Relaxed structures: Fm-3m NbN(100) on F-43m ZnTe(100)

4 cells of NbN(100) on 2 of ZnTe(100), with [01-1] along [001]; the film is strained by −2.3% and −2.3% in the plane and +1.1% along its normal. The learned potential PET-MAD placed the film on the substrate, for up to three pairs of terminations. DFT then relaxed up to 6 Å on each side of the interface, with the rest of the substrate held and the rest of the film rigid, and the same atoms of each slab alone.

The interface (24 N, 24 Nb, 12 Te and 12 Zn atoms), relaxed in r2SCAN+rVV10:
72
Lattice="4.303 4.303 0 -4.303 4.303 0 0 0 43.2" pbc="T T F"
Zn -0.003 0.005 6.756
Te 0.002 2.439 6.804
Te 0.004 6.177 6.8
Zn -2.15 2.154 8.395
Zn -2.147 6.455 8.393
Te -2.165 4.304 9.931
Te 2.165 4.303 9.931
Zn 0 0 11.456
Zn 0 4.303 11.456
Te 0 2.151 12.977
Te 0 6.455 12.977
Zn -2.151 2.151 14.498
Zn 2.151 2.151 14.498
Te -2.151 4.303 16.02
Te 2.151 4.303 16.02
Zn 0 0 17.541
Zn 0 4.303 17.541
Te -0.001 2.164 19.059
Te -0.001 6.442 19.058
Zn 2.151 2.151 20.587
Zn 2.15 6.454 20.587
Te -2.391 4.303 22.109
Te 2.387 4.303 22.109
Zn -0.002 4.3 22.897
N -0.003 4.303 24.918
N 2.147 2.153 24.983
N 4.3 4.305 25.003
N 2.148 6.456 24.983
Nb -2.195 4.301 25.227
Nb 2.189 4.301 25.227
Nb -0.004 2.112 25.298
Nb -0.004 6.499 25.297
Nb 2.147 2.155 27.234
Nb -0.006 4.304 27.193
Nb 2.147 6.458 27.234
Nb 4.296 4.303 27.254
N -0.005 2.158 27.445
N -0.005 6.444 27.445
N -2.154 4.308 27.478
N 2.142 4.308 27.478
N 2.147 2.149 29.539
N -0.005 4.306 29.492
N 2.148 6.451 29.539
N 4.297 4.307 29.559
Nb -0.004 2.167 29.8
Nb -2.142 4.298 29.791
Nb 2.134 4.298 29.791
Nb -0.004 6.45 29.799
N -0.012 2.151 31.907
Nb 2.14 2.152 31.906
N -2.164 4.303 31.907
Nb -0.011 4.303 31.906
N 2.139 4.303 31.907
Nb 4.292 4.303 31.906
N -0.012 6.454 31.907
Nb 2.14 6.455 31.906
N 2.144 2.152 34.083
N -0.008 4.303 34.083
N 4.295 4.303 34.083
N 2.144 6.455 34.083
Nb -0.007 2.153 34.298
Nb -2.159 4.304 34.298
Nb 2.144 4.304 34.298
Nb -0.007 6.456 34.298
Nb 0 4.301 36.231
Nb -2.152 6.453 36.231
Nb 2.151 6.453 36.231
Nb 0 8.604 36.231
N 0 2.151 36.53
N -2.152 4.302 36.53
N 2.151 4.302 36.53
N 0 6.454 36.53

The strained slab of Fm-3m NbN(100) alone (24 N and 24 Nb atoms), relaxed in r2SCAN+rVV10:
48
Lattice="4.303 4.303 0 -4.303 4.303 0 0 0 25.6" pbc="T T F"
N 2.128 2.139 6.993
N -0.023 4.288 6.994
N 4.28 4.288 6.992
N 2.128 6.442 6.993
Nb -0.023 2.139 7.35
Nb -2.175 4.287 7.35
Nb 2.129 4.287 7.35
Nb -0.023 6.442 7.35
Nb 2.129 2.166 9.308
Nb -0.024 4.26 9.309
Nb 2.129 6.469 9.308
Nb -0.024 8.563 9.307
N -0.023 2.112 9.495
N -2.175 4.314 9.495
N 2.128 4.314 9.495
N -0.023 6.416 9.495
N -2.174 2.224 11.583
N 2.129 2.223 11.583
N -0.024 4.204 11.584
N -0.023 8.507 11.583
Nb -0.022 2.043 11.791
Nb -2.175 4.385 11.792
Nb 2.128 4.385 11.792
Nb -0.022 6.346 11.791
N -0.026 2.134 13.912
Nb 2.127 2.135 13.911
N -2.177 4.285 13.912
Nb -0.025 4.286 13.911
N 2.126 4.285 13.912
Nb 4.278 4.286 13.911
N -0.026 6.437 13.912
Nb 2.127 6.438 13.911
N 2.13 2.135 16.088
N -0.021 4.286 16.088
N 4.282 4.286 16.088
N 2.13 6.438 16.088
Nb -0.021 2.136 16.304
Nb -2.172 4.287 16.304
Nb 2.131 4.287 16.304
Nb -0.021 6.439 16.304
Nb -0.014 4.284 18.236
Nb -2.165 6.436 18.236
Nb 2.138 6.436 18.236
Nb -0.014 8.587 18.236
N -0.014 2.134 18.535
N -2.165 4.285 18.535
N 2.138 4.285 18.535
N -0.014 6.437 18.535

The interface (24 N, 24 Nb, 12 Te and 12 Zn atoms), relaxed in r2SCAN+rVV10:
72
Lattice="4.303 4.303 0 -4.303 4.303 0 0 0 46.08" pbc="T T F"
Te 0.006 6.438 6.555
Zn -1.569 6.461 8.482
Zn 1.576 6.464 8.487
Te -2.152 4.312 9.878
Te 2.153 4.307 9.876
Zn 0 0.021 11.416
Zn 0.001 4.281 11.413
Te 0 2.151 12.927
Te 0 6.455 12.927
Zn -2.151 2.151 14.449
Zn 2.151 2.151 14.449
Te -2.151 4.303 15.97
Te 2.151 4.303 15.97
Zn 0 0 17.491
Zn 0 4.303 17.491
Te 0 2.151 19.013
Te 0 6.455 19.013
Zn -2.128 6.455 20.544
Zn 2.139 6.456 20.517
Te -2.206 4.286 22.069
Te 2.099 4.322 22.067
Zn -0.08 0.707 23.368
Zn -0.078 3.602 23.364
Te 0.518 2.156 25.354
N -0.181 4.335 28.039
N 4.122 4.305 28.043
N 1.954 6.472 27.977
N 1.985 2.17 28.146
Nb -0.209 2.169 28.297
Nb -2.331 4.303 28.372
Nb 1.971 4.339 28.372
Nb -0.156 6.471 28.371
Nb -0.159 4.31 30.321
Nb 4.143 4.334 30.322
Nb 1.96 6.47 30.302
Nb 1.943 2.167 30.364
N -0.201 2.171 30.534
N -2.313 4.316 30.523
N 1.989 4.322 30.523
N -0.195 6.474 30.518
N 1.882 2.17 32.644
N -0.097 4.319 32.611
N 4.206 4.323 32.613
N 1.885 6.473 32.591
Nb -0.281 2.17 32.821
Nb -2.24 4.314 32.816
Nb 2.063 4.329 32.816
Nb -0.27 6.471 32.808
N -0.181 2.163 34.938
Nb 1.972 2.164 34.937
N -2.332 4.314 34.938
Nb -0.18 4.315 34.937
N 1.971 4.314 34.938
Nb 4.123 4.315 34.937
N -0.181 6.466 34.938
Nb 1.972 6.467 34.937
N 1.975 2.163 37.114
N -0.176 4.315 37.114
N 4.127 4.315 37.114
N 1.975 6.466 37.114
Nb -0.176 2.165 37.33
Nb -2.327 4.316 37.33
Nb 1.976 4.316 37.33
Nb -0.176 6.468 37.33
Nb 1.983 2.162 39.262
Nb -0.169 4.313 39.262
Nb 4.134 4.313 39.262
Nb 1.983 6.465 39.262
N -0.169 2.163 39.561
N -2.32 4.314 39.561
N 1.983 4.314 39.561
N -0.169 6.466 39.561
